Relaxed point defects in B3AsP2 (Cmc21)

Each is one defect in a periodic cell, named by the atoms that it adds and removes. Nearby atoms may have rearranged, and its site needn't be the most stable one. Unless it was free, the lattice is the bulk crystal's, which may come from another functional.

As in place of one B atom (As13B35P24, charge +2), loosely relaxed in r2SCAN:
72
Lattice="-9.7415 0 0 -4.8708 8.4368 0 0 0 -10.7722" pbc="T T T"
As -8.043 0.902 -10.753
B -1.716 0.879 -10.755
B -3.172 3.711 -10.765
B -6.559 3.755 -10.752
B -11.421 6.489 -10.758
B -8.071 6.536 -10.769
P -1.647 0.923 -8.77
As -4.864 0.955 -8.788
P -3.23 3.737 -8.782
As -9.734 3.769 -8.789
P -6.507 3.752 -8.766
P -11.381 6.547 -8.77
P -8.112 6.554 -8.785
As -4.873 6.57 -8.783
P -8.114 0.933 -8.518
B -4.861 4.603 -8.171
B -9.745 7.42 -8.179
B -9.774 1.813 -8.137
B -3.176 1.917 -8.073
B -11.426 4.715 -8.075
B -8.047 4.733 -8.078
B -6.561 7.528 -8.08
B -6.525 1.931 -8.034
B -12.923 7.502 -8.031
As -9.753 1.865 -6.068
P -6.486 1.895 -6.054
P -3.226 1.883 -6.089
P -11.372 4.694 -6.091
P -8.097 4.7 -6.093
As -4.867 4.671 -6.105
P -12.97 7.489 -6.052
As -9.745 7.483 -6.108
P -6.509 7.505 -6.095
B -4.856 1.013 -5.486
B -9.734 3.838 -5.489
B -4.878 6.634 -5.488
B -8.048 0.902 -5.374
B -1.7 0.889 -5.391
B -6.558 3.725 -5.39
B -3.18 3.714 -5.389
B -11.425 6.512 -5.386
B -8.059 6.53 -5.391
P -8.097 0.923 -3.38
As -4.847 0.947 -3.428
P -1.649 0.919 -3.414
P -3.228 3.736 -3.402
As -9.731 3.778 -3.429
P -6.505 3.759 -3.416
P -11.369 6.539 -3.412
P -8.109 6.552 -3.404
As -4.883 6.567 -3.432
B -9.751 1.799 -2.838
B -4.865 4.606 -2.802
B -9.745 7.421 -2.798
B -6.526 1.927 -2.738
B -3.169 1.912 -2.694
B -11.419 4.715 -2.695
B -8.042 4.728 -2.699
B -12.922 7.506 -2.737
B -6.557 7.53 -2.701
As -9.916 1.956 -0.8
P -6.311 2.028 -0.787
P -12.997 7.277 -0.787
P -3.217 1.879 -0.702
P -11.364 4.692 -0.704
P -8.099 4.709 -0.715
As -4.858 4.667 -0.729
As -9.757 7.489 -0.734
P -6.519 7.504 -0.716
B -4.831 1.02 -0.086
B -9.735 3.86 -0.084
B -4.909 6.62 -0.079

As in place of one B atom (As13B35P24, charge +1, atomic moments summing to 0.5 μB), loosely relaxed in r2SCAN:
72
Lattice="-9.7415 0 0 -4.8708 8.4368 0 0 0 -10.7722" pbc="T T T"
B -1.72 0.889 -10.76
B -6.56 3.747 -10.755
B -3.177 3.713 -10.766
B -11.42 6.487 -10.762
P -1.642 0.927 -8.776
As -4.865 0.959 -8.794
P -6.507 3.746 -8.769
P -3.231 3.737 -8.781
As -9.735 3.762 -8.796
P -11.384 6.544 -8.774
P -8.11 6.553 -8.793
As -4.867 6.573 -8.786
P -8.1 0.922 -8.515
B -4.863 4.604 -8.171
B -9.745 7.42 -8.185
B -9.761 1.805 -8.14
B -3.174 1.915 -8.075
B -11.423 4.713 -8.076
B -8.047 4.731 -8.083
B -6.559 7.529 -8.084
B -6.523 1.929 -8.027
B -12.918 7.5 -8.024
As -9.755 1.866 -6.07
P -6.485 1.897 -6.05
P -3.226 1.884 -6.091
P -11.374 4.693 -6.092
P -8.097 4.699 -6.095
As -4.867 4.671 -6.104
As -9.745 7.483 -6.111
P -6.508 7.506 -6.096
P -12.969 7.487 -6.047
B -4.855 1.013 -5.482
B -9.736 3.841 -5.488
B -4.879 6.635 -5.483
B -8.05 0.902 -5.369
B -1.703 0.889 -5.389
B -6.559 3.726 -5.385
B -3.181 3.714 -5.383
B -11.424 6.51 -5.383
B -8.058 6.529 -5.39
P -8.103 0.925 -3.368
As -4.849 0.946 -3.425
P -1.653 0.922 -3.414
P -3.23 3.737 -3.394
As -9.734 3.778 -3.429
P -6.506 3.759 -3.411
P -11.368 6.538 -3.409
P -8.108 6.552 -3.4
As -4.884 6.569 -3.426
B -9.766 1.809 -2.838
B -4.868 4.607 -2.791
B -9.743 7.419 -2.793
B -6.519 1.928 -2.734
B -3.173 1.911 -2.688
B -11.418 4.717 -2.69
B -8.045 4.727 -2.695
B -12.915 7.497 -2.731
B -6.558 7.535 -2.697
As -9.973 1.997 -0.819
P -6.282 2.027 -0.801
P -12.973 7.24 -0.8
P -3.219 1.876 -0.698
P -11.365 4.695 -0.7
P -8.103 4.702 -0.71
As -4.87 4.672 -0.718
As -9.749 7.484 -0.724
P -6.509 7.515 -0.712
B -4.83 1.021 -0.091
B -9.746 3.864 -0.09
B -4.9 6.624 -0.084
As -8.056 0.902 -0.008
B -8.059 6.531 -0.006

B in place of one As atom (As11B37P24, charge -1, atomic moments summing to 0.7 μB), loosely relaxed in r2SCAN:
72
Lattice="-9.7415 0 0 -4.8708 8.4368 0 0 0 -10.7722" pbc="T T T"
B -6.563 3.711 -10.769
B -11.436 6.524 -10.77
B -8.052 6.53 -10.771
B -8.065 0.912 -10.74
B -1.682 0.904 -10.742
As -4.869 0.958 -8.794
As -9.738 3.736 -8.761
P -6.517 3.742 -8.78
P -3.234 3.74 -8.786
P -11.385 6.554 -8.778
P -8.106 6.551 -8.779
As -4.871 6.581 -8.799
P -8.137 0.946 -8.739
P -1.613 0.943 -8.742
B -4.876 4.61 -8.177
B -9.747 7.423 -8.174
B -6.565 1.912 -8.073
B -3.179 1.918 -8.073
B -11.43 4.72 -8.075
B -8.057 4.728 -8.07
B -12.928 7.545 -8.073
B -6.561 7.538 -8.073
B -9.757 1.799 -7.949
B -9.79 1.868 -6.14
P -6.554 1.891 -6.093
P -3.187 1.887 -6.095
P -11.36 4.652 -6.097
P -8.128 4.665 -6.088
As -4.877 4.671 -6.107
P -13.006 7.544 -6.095
As -9.745 7.483 -6.103
P -6.496 7.544 -6.091
B -4.859 1.018 -5.487
B -1.499 0.987 -5.456
B -9.717 3.612 -5.549
B -4.87 6.636 -5.489
B -8.194 0.985 -5.435
B -6.56 3.711 -5.388
B -3.181 3.713 -5.392
B -11.428 6.515 -5.389
B -8.047 6.522 -5.393
As -9.731 3.739 -3.458
P -8.122 0.941 -3.436
P -1.607 0.941 -3.441
As -4.861 0.952 -3.419
P -6.509 3.74 -3.399
P -3.229 3.737 -3.403
P -8.101 6.549 -3.404
P -11.376 6.552 -3.403
As -4.864 6.576 -3.419
B -9.744 1.801 -2.767
B -4.87 4.607 -2.792
B -9.74 7.419 -2.792
B -6.563 1.904 -2.701
B -3.161 1.909 -2.702
B -11.415 4.713 -2.701
B -8.057 4.72 -2.697
B -6.552 7.546 -2.705
B -12.92 7.551 -2.701
As -9.747 1.864 -0.71
P -6.514 1.884 -0.702
P -3.221 1.881 -0.704
P -11.371 4.694 -0.705
P -8.106 4.693 -0.702
As -4.875 4.672 -0.722
P -12.975 7.519 -0.702
As -9.744 7.484 -0.719
P -6.505 7.521 -0.706
B -4.867 1.019 -0.097
B -9.737 3.825 -0.069
B -4.87 6.644 -0.098
B -3.184 3.717 -0.002
